LaAg4Zn (Cmmm)

This crystal was modelled from LaPd4Zn (Cmmm; itself a constructed crystal) by replacing Pd by Ag.

Our DFT code relaxed the cell in r2SCAN, with our DFT code's soft PAW datasets, plane waves to 500 eV, Gaussian smearing of 0.1 eV. A copy was also relaxed with the hybrid HSE06 (our DFT code), PBEsol (our DFT code) and the machine-learned potential MACE-MPA-0.

Computing times, on virtual CPUs of a shared AMD EPYC server
Method | k-points | One run
r2SCAN (our DFT code) | 9×9×9 | 58 s on 1 CPU
PBEsol (our DFT code) | 9×9×9 | 43 s on 1 CPU
r2SCAN (our DFT code, second run) | 9×9×9 | 51 s on 1 CPU
SCAN+rVV10 (VASP) | 9×9×9 | not given
HSE06 (our DFT code) | 7×7×7 | 43 s on 6 CPUs
MACE-MPA-0 | n/a | under 1 s on 1 CPU
One run is the wall time to compute the 6-atom cell from scratch, at fixed geometry with those k-points, plus any analysis of its bands, orbitals and charges, which differs between methods.

HSE06 tends to make a metal's bands too wide and its moments too large, so a GGA is often nearer to measurement. The density of states is a broadened average over interpolated bands, and can be 20% or more from the value at the Fermi level itself.

The crystal is orthorhombic, Cmmm (No. 65), with a = 5.738 Å, b = 9.400 Å, c = 4.574 Å. Its sites are Zn 2c (0, 1/2, 1/2); Ag 4f (1/4, 1/4, 1/2), 4i (0, 0.343, 0); La 2a (0, 0, 0).

At 0 K, r2SCAN finds no imaginary vibration at the zone centre, though PBEsol finds a vibration that is very soft or unstable.

Formation energy (eV/atom): r2SCAN gives −0.209, HSE06 gives −0.222, PBEsol gives −0.208, MACE-MPA-0 gives −0.227
Volume per atom (Å³): r2SCAN gives 20.56, HSE06 gives 21.08, PBEsol gives 19.85, MACE-MPA-0 gives 21.10
Bulk modulus (GPa): HSE06 gives 74, PBEsol gives 91, MACE-MPA-0 gives 68
Density of states at E_F (states/eV per atom): r2SCAN gives 0.55, HSE06 gives 0.47, PBEsol gives 0.62
Shear modulus (GPa): PBEsol gives 31, MACE-MPA-0 gives 27
Debye temperature from elasticity (K): PBEsol gives 232, MACE-MPA-0 gives 219
Highest phonon at Γ (cm⁻¹): r2SCAN gives 184, HSE06 gives 180, PBEsol gives 199, MACE-MPA-0 gives 175

It has no band gap in r2SCAN. It has none in HSE06 either.